Relaxed structures: GaNb on amorphous HfO2

The learned potential PET-MAD made the oxide and the electrode by melting and quenching. DFT then relaxed the atoms toward forces of 0.1 eV/Å.

A periodic stack of oxide and electrode (Ga33Hf42Nb33O84), relaxed in r2SCAN:
192
Lattice="10.5 0 0 0 10.5 0 0 0 27.0268" pbc="T T T"
Hf 1.438 1.03 0.224
Hf 0.028 8.341 0.481
O 9.984 1.863 0.626
O 8.132 4.938 0.607
Hf 8.025 0.967 0.651
O 6.027 1.839 0.915
O 1.493 9.678 1.113
O 0.471 4.245 1.24
O 9.192 9.769 1.196
O 9.184 7.165 1.452
O 2.853 5.035 1.738
O 6.743 9.954 1.734
O 6.787 7.037 1.773
O 1.261 7.253 1.753
O 4.144 9.113 1.786
O 5.981 4.343 1.958
O 1.57 1.827 2.129
O 8.12 2.465 2.218
Hf 8.133 8.531 2.536
Hf 10.135 2.727 2.579
Hf 7.668 5.372 2.563
Hf 1.294 5.437 2.813
Hf 2.442 8.634 2.765
O 4.324 1.073 2.916
Hf 5.982 2.533 2.877
O 9.659 4.699 3.289
Hf 5.427 9.926 3.292
Hf 2.635 1.853 3.788
O 1.767 10.191 3.82
O 1.464 3.584 3.974
O 9.42 9.145 3.97
O 6.644 1.045 4.137
O 9.71 1.454 4.088
O 8.272 6.723 4.103
O 1.956 6.994 4.143
O 4.384 3.151 4.177
O 7.285 4.015 4.311
O 6.764 8.744 4.325
O 4.111 8.753 4.301
Hf 0.152 10.45 5.04
Hf 8.963 5.047 5.263
O 1.575 1.522 5.549
Hf 7.926 1.828 5.514
O 5.345 5.843 5.59
O 0.513 5.326 5.711
Hf 8.349 8.38 5.68
Hf 5.025 7.733 5.813
Hf 4.973 3.926 5.877
O 9.419 3.213 5.995
O 8.668 0.017 6.114
Hf 1.486 7.111 6.126
O 0.232 8.626 6.091
Hf 1.188 3.409 6.255
O 6.393 2.66 6.492
O 3.089 3.844 6.542
O 8.733 6.549 6.591
O 3.287 7.616 6.702
O 6.632 8.342 6.927
Ga 9.194 6.209 8.446
Ga 9.942 10.193 8.545
Ga 0.473 2.026 8.765
Ga 1.203 6.208 8.981
Nb 7.401 8.335 8.994
Ga 9.125 3.713 9.081
Ga 5.584 10.11 10.125
Ga 6.575 2.113 10.177
Ga 5.531 6.669 10.322
Nb 9.698 8.12 10.283
Ga 1.977 8.306 10.394
Ga 8.205 0.068 10.549
Ga 5.399 4.251 10.49
Nb 3.041 5.528 10.849
Nb 8.021 5.529 10.804
Ga 1.853 2.467 10.886
Ga 0.517 0.121 10.953
Ga 0.313 4.876 10.961
Ga 3.383 0.323 11.429
Nb 9.362 2.422 11.491
Nb 7.016 8.405 11.732
Nb 4.136 8.208 12.042
Nb 4.118 2.755 12.47
Ga 6.976 3.346 12.485
Nb 6.532 0.626 12.746
Nb 1.427 6.764 12.691
Ga 9.1 7.173 12.806
Nb 9.262 9.93 12.993
Nb 1.583 3.979 13.224
Nb 6.515 5.911 13.162
Ga 1.764 9.414 13.161
Nb 9.436 4.583 13.356
Ga 3.916 5.346 13.538
Nb 0.682 1.357 13.562
Ga 5.788 8.537 14.132
Nb 4.012 0.186 14.183
Nb 8.429 2.084 14.414
Nb 3.142 7.69 14.736
Nb 5.505 3.178 14.893
Nb 0.069 8.28 14.955
Ga 2.766 2.355 15.099
Ga 0.837 5.713 15.22
Nb 7.956 7.368 15.272
Ga 6.404 0.503 15.388
Ga 7.931 4.61 15.558
Nb 0.131 3.061 15.848
Nb 1.738 10.466 15.837
Nb 5.448 6.201 15.966
Nb 9.082 10.457 16.088
Nb 3.156 4.67 16.262
Nb 4.702 8.92 16.623
Nb 4.401 1.306 16.979
Nb 7.666 2.315 17.182
Nb 2.27 7.403 17.212
Nb 9.686 6.503 17.265
Ga 5.225 3.754 17.628
Ga 0.191 9.011 17.733
Ga 7.225 7.97 17.811
Ga 0.045 1.175 17.902
Ga 6.673 10.421 17.925
Ga 1.272 4.845 18.028
Nb 7.339 5.272 18.076
Nb 2.389 2.305 18.331
Ga 2.716 9.996 18.271
Ga 9.596 3.751 18.504
Ga 4.646 6.789 18.532
O 7.153 5.235 20.069
O 2.892 2.103 20.266
O 5.083 7.162 20.499
O 9.615 3.59 20.674
O 0.456 6.159 20.668
Hf 7.221 7.278 20.736
O 7.695 1.295 20.848
O 8.964 8.323 20.786
Hf 7.616 3.36 20.851
Hf 2.046 0.332 21.114
O 5.537 2.806 21.113
O 2.346 8.677 21.134
O 0.148 10.173 21.124
O 4.127 10.337 21.149
Hf 0.439 8.019 21.211
O 6.55 9.271 21.28
Hf 0.735 4.428 21.476
O 2.832 4.808 21.646
Hf 5.84 0.776 21.675
Hf 4.321 8.444 21.819
Hf 8.683 10.174 21.841
Hf 3.669 2.997 21.902
O 1.473 2.422 22.24
O 7.689 6.244 22.349
O 7.7 3.519 22.866
O 4.479 1.52 23.089
O 2.026 0.086 23.189
O 9.557 1.05 23.2
O 0.528 7.94 23.235
O 7.045 0.552 23.267
O 0.779 5.251 23.326
O 8.558 8.982 23.394
O 4.972 5.713 23.543
O 3.164 7.547 23.457
Hf 2.864 5.452 23.632
O 5.311 8.788 23.603
Hf 6.943 5.261 23.85
Hf 0.733 1.647 24.007
O 3.231 3.494 23.975
Hf 8.002 2.031 24.424
Hf 1.938 9.002 24.464
Hf 7.093 9.364 24.616
O 9.827 2.923 24.745
Hf 10.185 6.652 24.688
O 6.919 7.201 24.672
O 6.128 3.167 24.862
Hf 4.822 7.267 25.046
Hf 4.411 2.084 25.081
O 8.606 5.335 25.153
O 0.902 0.133 25.463
O 5.577 0.44 25.466
O 3.195 5.921 25.604
O 8.137 0.329 25.729
O 0.987 7.848 25.767
O 3.553 8.822 25.776
O 0.562 5.371 25.993
O 9.044 7.887 25.976
O 1.47 2.827 26.145
O 5.916 5.647 26.194
O 7.947 2.756 26.424
O 6.07 8.475 26.448
Hf 9.775 3.883 26.541
O 3.362 0.952 26.623
O 4.186 3.505 26.639
Hf 7.514 6.821 26.776
Hf 2.426 4.538 26.894
Hf 6.213 3.795 27.001
Hf 4.699 9.945 26.989

A periodic stack of oxide and electrode (Ga33Hf42Nb33O84), relaxed in r2SCAN:
192
Lattice="10.5 0 0 0 10.5 0 0 0 27.0022" pbc="T T T"
O 9.314 0.72 0.017
Hf 2.252 2.634 0.009
O 5.905 5.421 0.062
O 1.144 6.561 0.057
O 3.943 3.872 0.395
O 3.96 9.001 0.605
Hf 6.165 3.301 0.731
O 9.476 5.811 0.827
Hf 5.455 7.394 0.821
Hf 4.87 0.348 0.941
O 6.495 9.477 1.082
O 9.344 8.687 1.173
O 3.496 6.685 1.333
O 1.415 8.837 1.296
O 1.734 1.14 1.386
Hf 9.596 3.86 1.416
O 7.271 6.9 1.602
Hf 10.409 10.466 1.636
O 1.7 3.731 1.75
Hf 0.062 7.163 1.872
O 5.222 1.996 2.104
O 10.082 2.061 2.309
Hf 3.48 4.812 2.253
O 7.742 3.277 2.407
O 5.494 4.532 2.356
Hf 3.168 8.543 2.608
Hf 7.66 8.667 2.589
O 8.602 10.497 2.73
O 4.013 10.437 2.814
O 5.198 7.937 2.85
O 10.099 4.996 3.113
Hf 1.573 1.998 3.318
O 1.617 7.151 3.254
O 9.239 7.63 3.529
O 3.219 3.273 3.739
O 0.592 10.491 3.677
Hf 8.616 1.755 3.833
Hf 6.72 4.432 3.966
O 3.952 5.845 3.985
Hf 4.71 1.521 4.071
O 6.691 1.07 4.302
O 6.996 8.785 4.528
O 0.224 2.499 4.718
O 3.371 8.494 4.68
O 2.793 1.125 4.795
O 8.301 3.561 4.862
O 6.861 6.213 4.874
O 5.381 3.465 5.016
Hf 10.189 4.419 4.986
Hf 5.169 7.467 4.962
Hf 2.041 7.061 5.239
O 1.628 5.061 5.354
Hf 8.644 7.391 5.429
O 8.819 0.79 5.595
Hf 3.605 4.431 5.613
O 0.407 8.104 5.64
Hf 10.465 10.076 5.629
Hf 6.977 10.283 5.98
O 4.959 0.542 6.078
O 9.426 5.792 6.168
O 3.82 6.383 6.31
O 8.698 9.056 6.493
O 5.776 8.511 6.659
Hf 3.105 1.08 6.797
O 1.274 0.201 6.891
O 3.183 3.016 6.892
Nb 4.827 9.255 8.263
Ga 2.199 9.701 8.816
Ga 6.833 0.421 9.056
Ga 0.491 7.43 9.081
Ga 4.293 4.955 9.464
Nb 3.028 7.311 9.629
Ga 9.158 1.152 9.672
Ga 1.455 1.476 9.747
Ga 4.182 1.203 9.831
Ga 5.725 6.928 9.999
Ga 8.09 4.825 10.714
Ga 8.161 9.418 10.844
Ga 1.173 5.487 10.918
Nb 0.383 9.597 10.884
Ga 9.499 7.202 11.036
Nb 5.502 9.414 10.951
Nb 10.379 3.075 11.103
Nb 2.926 3.427 11.1
Nb 7.47 2.211 11.803
Nb 5.686 4.338 11.768
Ga 2.952 9.539 11.779
Nb 3.781 6.37 12.028
Nb 7.038 7.239 12.344
Ga 9.573 0.632 12.5
Nb 4.801 1.411 12.503
Nb 1.822 1.595 12.624
Nb 1.281 7.551 12.704
Nb 9.27 5.458 13.081
Ga 6.81 10.177 13.136
Nb 1.317 4.515 13.548
Nb 9.209 8.565 13.483
Ga 9.757 2.781 13.681
Nb 4.409 8.677 14.03
Nb 3.849 3.554 14.121
Ga 5.589 5.985 14.127
Nb 7.052 3.589 14.178
Nb 0.873 10.053 14.262
Ga 3.068 6.345 14.577
Ga 3.3 0.593 14.772
Nb 8.652 0.702 15.095
Ga 0.171 6.757 15.147
Nb 5.815 1.257 15.297
Ga 6.804 9.052 15.363
Nb 1.221 2.248 15.641
Nb 7.904 6.603 15.708
Nb 9.663 4.248 15.858
Nb 2.163 8.503 15.988
Nb 5.626 4.34 16.272
Nb 2.03 5.042 16.576
Nb 4.843 7.146 16.57
Nb 9.358 8.891 16.58
Ga 3.74 2.428 16.762
Ga 7.732 2.59 16.846
Nb 4.442 9.88 17.095
Nb 10.067 0.969 17.387
Ga 7.249 0.223 17.586
Ga 7.763 5.004 17.821
Nb 10.492 6.689 17.898
Ga 6.824 8.304 17.999
Ga 0.462 3.385 18.057
Ga 2.224 0.861 18.18
Ga 2.791 7.432 18.399
Ga 0.892 9.222 18.396
Ga 5.725 2.407 18.48
Ga 4.47 5.247 18.562
Ga 2.149 5.001 19.207
O 7.41 4.878 19.684
O 9.875 6.55 19.946
O 2.396 1.405 20.142
O 6.954 8.265 20.254
Hf 7.905 6.557 20.593
O 4.882 10.332 20.689
Hf 0.806 2.493 20.754
Hf 5.787 4.18 20.948
O 1.402 4.46 20.949
O 9.516 2.1 21.281
Hf 3.792 1.153 21.612
O 4.12 3.251 21.609
Hf 0.488 6.285 21.671
Hf 6.295 9.483 21.756
O 6.523 5.792 21.911
O 8.253 10.242 21.944
O 2.503 6.495 22.077
O 7.099 3.352 22.261
O 9.031 6.041 22.262
O 2.447 10.079 22.33
O 1.769 2.371 22.605
O 0.419 8.132 22.628
Hf 8.163 1.665 22.692
O 6.099 0.903 22.81
Hf 2.654 4.35 22.846
O 4.698 8.452 22.977
Hf 2.627 8.194 23.144
O 7.42 8.254 23.21
Hf 9.33 9.186 23.348
O 0.749 5.036 23.356
Hf 7.914 4.915 23.46
O 4.302 5.105 23.564
O 10.198 0.603 23.725
O 3.781 1.356 23.788
Hf 1.873 0.681 23.976
O 8.966 3.196 23.998
Hf 5.927 7.811 24.483
O 6.607 5.806 24.695
O 1.966 6.933 24.737
O 7.834 1.002 24.781
Hf 5.517 1.29 24.86
O 2.297 9.392 24.941
O 9.206 5.729 25.055
O 2.493 4.138 25.224
O 9.126 9.045 25.248
O 5.867 9.78 25.272
Hf 9.682 1.935 25.427
O 5.682 3.249 25.434
Hf 0.708 5.386 25.369
Hf 4.532 4.89 25.495
O 1.182 1.55 25.623
O 4.371 7.106 25.807
O 7.023 7.824 26.254
Hf 7.719 9.947 26.351
O 3.849 1.308 26.492
Hf 2.489 7.957 26.464
O 0.15 3.566 26.565
Hf 7.872 5.963 26.624
O 6.446 1.284 26.939
O 8.035 3.847 26.977

A periodic stack of oxide and electrode (Ga33Hf42Nb33O84), relaxed in r2SCAN:
192
Lattice="10.5 0 0 0 10.5 0 0 0 26.5027" pbc="T T T"
Hf 0.459 0.61 0.407
Hf 4.265 5.556 0.479
O 2.314 7.623 0.488
O 10.47 9.135 0.648
O 8.668 0.512 0.687
Hf 7.311 3.665 0.66
O 8.613 7.314 0.797
O 6.712 9.133 0.777
O 6.373 5.418 0.922
Hf 3.184 2.774 1.117
O 4.687 1.02 1.256
Hf 0.386 7.306 1.369
O 4.707 7.27 1.572
O 1.247 3.341 1.687
O 9.104 3.458 1.764
Hf 6.741 7.315 1.782
Hf 3.502 9.025 1.77
O 1.965 10.308 1.754
O 3.757 4.574 2.147
O 6.739 2.419 2.15
O 0.024 1.091 2.365
Hf 8.513 1.343 2.561
O 0 5.868 2.792
O 3.47 2.29 3.148
O 2.078 8.058 3.094
O 9.991 8.365 3.132
Hf 5.32 1.315 3.21
O 7.058 0.204 3.305
Hf 0.036 3.833 3.393
O 6.512 8.222 3.499
O 4.205 9.918 3.507
Hf 0.669 10.009 3.468
O 7.325 5.866 3.593
O 8.761 2.639 4.14
Hf 3.718 4.096 4.132
O 1.853 4.841 4.296
O 9.389 0.137 4.4
Hf 9.376 6.828 4.39
O 5.609 3.176 4.479
O 4.2 6.1 4.583
Hf 2.218 6.822 4.631
O 0.696 2.48 4.82
Hf 7.471 4.157 4.892
O 9.416 4.875 4.938
O 1.874 0.044 5.045
Hf 6.062 6.897 5.053
Hf 7.276 9.67 5.075
O 5.582 0.675 5.286
O 8.047 7.821 5.486
O 0.467 7.215 5.574
Hf 3.889 9.777 5.552
Hf 9.156 1.593 5.934
O 5.57 8.669 5.922
O 3.44 3.144 5.999
O 6.572 5.355 6.145
O 2.831 8.116 6.088
Hf 1.895 1.771 6.192
O 7.446 2.689 6.367
O 8.119 0.09 6.592
Hf 5.281 2.212 6.557
O 3.631 0.786 6.859
O 0.195 1.746 7.322
Ga 1.179 7.99 7.339
Ga 6.109 1.134 9.03
Ga 10.216 2.172 9.226
Ga 1.319 6.342 9.198
Ga 5.447 3.695 9.344
Ga 0.283 9.346 9.424
Ga 8.336 0.217 9.644
Ga 5.377 6.338 9.629
Ga 7.201 8.063 9.635
Ga 4.432 9.846 9.868
Ga 7.846 4.844 9.979
Ga 9.482 6.879 10.096
Ga 3.271 7.674 10.35
Nb 0.064 4.399 10.569
Nb 3.18 4.816 10.591
Ga 2.282 10.469 10.903
Nb 4.35 1.893 11.139
Nb 7.607 2.62 11.366
Nb 10.177 0.644 11.488
Ga 1.724 2.604 11.503
Nb 6.487 10.381 11.582
Nb 0.943 7.993 11.855
Nb 8.771 8.815 11.893
Nb 5.772 4.483 12.028
Ga 6.18 7.633 12.022
Nb 8.568 5.822 12.559
Nb 4.066 9.275 12.799
Nb 0.974 5.276 12.918
Nb 3.71 6.416 12.904
Ga 3.453 3.669 13.123
Nb 10.028 2.903 13.189
Nb 5.388 1.675 13.48
Nb 2.407 0.743 13.568
Ga 8.116 0.982 13.551
Ga 6.228 6.26 14.017
Ga 9.842 7.449 14.136
Nb 7.574 3.75 14.179
Nb 10.41 10.177 14.268
Ga 1.954 8.149 14.4
Nb 7.385 8.929 14.445
Nb 1.542 2.971 14.92
Ga 2.438 5.546 15.197
Nb 5.058 4.298 15.333
Ga 4.892 10.019 15.286
Nb 10.158 4.996 15.71
Nb 4.381 7.352 15.695
Nb 6.524 1.589 15.92
Nb 9.402 2.135 15.896
Nb 7.755 6.544 16.028
Ga 3.683 1.796 16.071
Nb 10.211 8.325 16.586
Nb 2.565 9.46 16.699
Ga 7.494 3.989 16.841
Ga 8.498 10.277 16.774
Nb 6.399 8.76 17.17
Ga 0.412 0.406 17.574
Ga 1.041 3.072 17.575
Nb 3.139 4.744 17.613
Nb 1.705 6.983 17.569
Ga 5.691 5.92 17.686
Ga 5.293 3.127 17.909
Nb 4.715 0.37 18.152
Ga 9.316 6.286 18.297
Ga 9.302 3.595 18.455
Ga 4.08 8.163 18.53
Nb 7.299 1.558 18.578
O 1.354 6.937 19.62
O 0.442 0.139 19.737
O 3.621 0.925 19.846
O 3.084 4.737 19.751
Hf 1.074 4.864 19.914
Hf 0.281 8.631 20.083
O 8.673 8.713 20.294
O 4.205 7.638 20.487
O 7.321 1.237 20.561
Hf 4.697 5.525 20.628
O 0.986 2.881 20.705
Hf 1.802 1.049 20.891
O 5.551 3.635 21.011
Hf 5.272 1.593 21.079
O 9.229 4.607 21.342
O 6.646 5.849 21.405
Hf 8.568 6.73 21.445
O 5.618 10.052 21.42
O 1.782 9.415 21.524
Hf 7.69 9.846 21.562
Hf 3.881 9.137 21.788
O 1.455 5.022 22.025
O 10.259 7.763 21.964
O 3.523 0.825 22.279
Hf 7.316 3.951 22.251
O 7.223 8.073 22.444
Hf 0.122 3.481 22.513
O 4.114 5.78 22.509
O 9.156 10.369 22.792
O 1.05 1.591 22.87
O 6.292 2.14 22.891
O 8.809 2.786 23.197
O 8.35 5.821 23.309
Hf 5.952 6.735 23.493
O 4.492 8.349 23.476
Hf 0.249 9.029 23.536
O 6.198 4.625 23.826
Hf 2.493 5.274 23.779
O 3.414 3.267 23.877
O 1.692 7.185 24.014
Hf 2.632 1.32 24.149
O 0.761 4.176 24.316
O 2.077 9.792 24.345
Hf 5.313 2.935 24.514
Hf 8.674 1.312 24.593
O 9.529 8.012 24.722
O 4.574 1.028 24.813
O 7.347 10.239 24.937
O 4.108 6.314 25.047
Hf 3.087 8.144 25.11
O 10.095 10.402 25.077
O 6.87 7.117 25.206
Hf 8.683 6.242 25.253
O 6.966 2.175 25.697
O 10.075 2.213 25.842
O 8.66 4.359 25.846
Hf 5.752 0.149 26.219
O 2.148 1.65 26.152
O 2.502 4.521 26.295
Hf 8.562 9.158 26.259
O 4.201 9.347 26.341
Hf 0.377 4.01 26.387
O 0.064 5.998 26.384
O 4.908 3.561 26.481

A periodic stack of oxide and electrode (Ga33Hf42Nb33O84), relaxed in r2SCAN:
192
Lattice="10.5 0 0 0 10.5 0 0 0 26.3365" pbc="T T T"
Hf 8.197 4.74 0.022
Hf 8.704 9.086 0.119
Hf 5.635 6.862 0.203
O 4.521 0.156 0.25
O 1.765 0.188 0.393
O 6.872 8.606 0.685
O 1.972 7.88 0.833
O 1.187 5.119 0.879
O 9.772 7.511 0.976
O 4.712 3.27 1.15
O 6.82 1.04 1.167
O 4.375 8.26 1.17
O 6.863 5.653 1.389
O 10.299 2.057 1.71
O 2.334 2.912 1.711
O 9.185 4.649 1.722
O 9.376 9.907 1.819
O 3.667 5.649 1.856
Hf 5.593 9.904 1.995
Hf 2.287 0.88 2.301
Hf 0.508 3.93 2.38
Hf 8.412 1.338 2.486
Hf 3.098 7.409 2.628
O 4.126 0.621 2.701
Hf 10.258 8.21 2.814
Hf 4.066 3.851 2.962
O 7.487 3.011 3.051
O 1.478 9.583 3.111
Hf 7.695 4.999 3.273
O 1.171 6.769 3.265
O 7.149 10.335 3.375
O 4.759 8.662 3.503
O 8.831 6.934 3.552
O 5.513 5.038 3.743
O 2.083 4.215 3.832
O 1.784 1.531 4.134
O 9.761 3.997 4.163
O 9.315 1.143 4.351
O 4.357 2.707 4.678
O 3.281 7.019 4.657
O 9.799 9.1 4.713
Hf 0.923 10.359 5.035
Hf 1.675 5.827 5.125
O 7.424 5.69 5.254
Hf 7.775 10.371 5.262
Hf 4.347 8.886 5.438
Hf 8.808 7.159 5.592
Hf 9.565 2.747 5.746
Hf 2.416 2.82 5.734
Hf 5.231 5.582 5.704
O 5.681 10.479 5.697
O 2.506 9.561 5.822
O 3.298 4.821 6.027
O 0.183 6.725 6.014
O 7.656 1.757 6.148
O 0.546 1.477 6.254
Hf 5.512 1.974 6.264
O 0.823 4.046 6.305
O 7.779 8.695 6.253
O 5.185 7.429 6.4
O 5.878 3.931 6.665
O 3.601 1.694 6.945
Nb 1.229 4.169 8.41
Ga 8.944 4.853 8.476
Ga 7.071 6.743 8.62
Nb 6.264 4.181 8.652
Nb 3.229 2.247 8.865
Ga 9.152 8.134 8.956
Ga 0.308 1.809 9.131
Ga 1.168 8.752 9.113
Ga 3.8 4.743 9.438
Ga 5.863 1.65 9.582
Nb 8.395 2.642 9.909
Nb 4.74 7.214 9.989
Ga 4.557 9.888 9.982
Ga 1.99 6.166 10.216
Ga 7 9.053 10.167
Ga 1.817 0.518 10.522
Nb 9.71 9.998 10.838
Nb 10.316 4.54 10.992
Ga 7.739 5.024 10.967
Ga 10.388 7.368 11.119
Nb 2.149 3.354 11.356
Nb 5.406 3.688 11.376
Nb 2.535 8.606 11.44
Nb 7.405 0.805 11.742
Nb 3.992 1.236 11.81
Ga 10.178 1.964 11.89
Ga 6.498 6.923 11.924
Nb 3.99 6.03 12.372
Nb 5.14 9.328 12.852
Nb 1.417 6.052 12.964
Ga 8.066 9.023 13.015
Nb 8.172 3.299 13.166
Nb 8.987 6.369 13.17
Nb 1.752 0.55 13.312
Ga 0.283 8.675 13.402
Ga 5.809 2.007 13.515
Nb 3.253 3.23 13.828
Nb 0.394 3.663 13.942
Ga 5.709 4.636 14.075
Ga 3.113 8.127 14.108
Nb 9.645 0.741 14.163
Nb 6.327 7.276 14.54
Ga 4.05 0.559 14.849
Nb 6.856 10.468 14.97
Nb 8.095 5.348 15.309
Nb 3.238 5.561 15.264
Nb 0.366 6.641 15.478
Nb 8.87 8.461 15.594
Ga 6.945 2.641 15.811
Nb 1.795 1.919 15.852
Ga 0.657 9.805 16.144
Nb 4.984 8.779 16.276
Ga 4.218 3.299 16.504
Nb 9.572 3.381 16.52
Nb 8.91 0.733 16.718
Ga 2.513 7.782 16.68
Ga 5.261 5.789 16.828
Ga 1.366 4.495 16.862
Ga 7.182 7.24 17.232
Ga 2.893 10.284 17.224
Nb 5.217 1.038 17.469
Ga 7.412 4.567 17.72
Nb 9.675 6.424 17.739
Ga 7.096 9.689 17.772
Ga 7.485 2.116 18.511
Ga 10.41 2.476 18.779
O 0.06 7.643 19.185
O 4.947 0.864 19.748
O 1.06 1.21 19.718
Hf 0.87 9.461 19.712
Hf 6.8 6.326 19.792
O 2.953 9.698 19.988
O 3.803 3.304 20.145
O 4.799 6.931 20.169
Hf 3.002 1.316 20.287
O 8.738 5.671 20.37
O 6.976 8.308 20.351
Hf 5.022 9.158 20.357
O 7.518 2.243 20.468
O 9.966 3.011 20.608
O 6.176 4.524 20.622
O 9.799 10.216 20.733
Hf 3.799 5.237 20.803
O 1.909 5.676 20.776
Hf 5.597 2.503 21.033
Hf 0.125 6.542 21.005
Hf 8.246 3.944 21.43
O 1.187 8.286 21.428
Hf 8.115 9.451 21.689
O 6.143 10.246 21.767
Hf 10.442 1.487 21.92
O 1.84 0.469 21.982
O 9.182 7.793 21.998
O 4.011 1.707 22.119
O 4.163 8.729 22.241
O 1.402 3.039 22.675
O 4.353 4.944 22.651
O 8.709 0.601 22.8
O 6.585 2.929 22.836
O 10.182 5.585 22.76
Hf 2.315 9.149 22.832
O 7.395 5.35 22.879
O 9.264 3.04 23.005
O 7.27 8.575 23.504
Hf 2.694 1.842 23.695
Hf 8.57 6.843 23.684
Hf 5.527 9.612 23.681
Hf 5.761 4.587 23.965
O 0.696 0.951 24.073
Hf 0.341 4.136 24.088
O 3.421 10.401 24.188
Hf 8.062 1.845 24.252
O 6.324 0.766 24.587
O 1.878 8.262 24.585
O 4.173 2.872 24.824
O 1.787 5.416 24.838
O 9.675 8.117 24.918
O 4.837 8.249 25.029
O 9.603 5.59 25.195
O 7.057 6.183 25.192
O 1.667 2.888 25.372
O 9.496 3.048 25.474
O 6.903 3.348 25.465
O 8.975 0.483 25.642
O 4.58 5.4 25.58
Hf 0.724 6.916 25.872
Hf 0.28 1.402 25.988
Hf 3.176 9.177 25.988
Hf 5.454 1.887 26.222
Hf 2.93 4.313 26.326
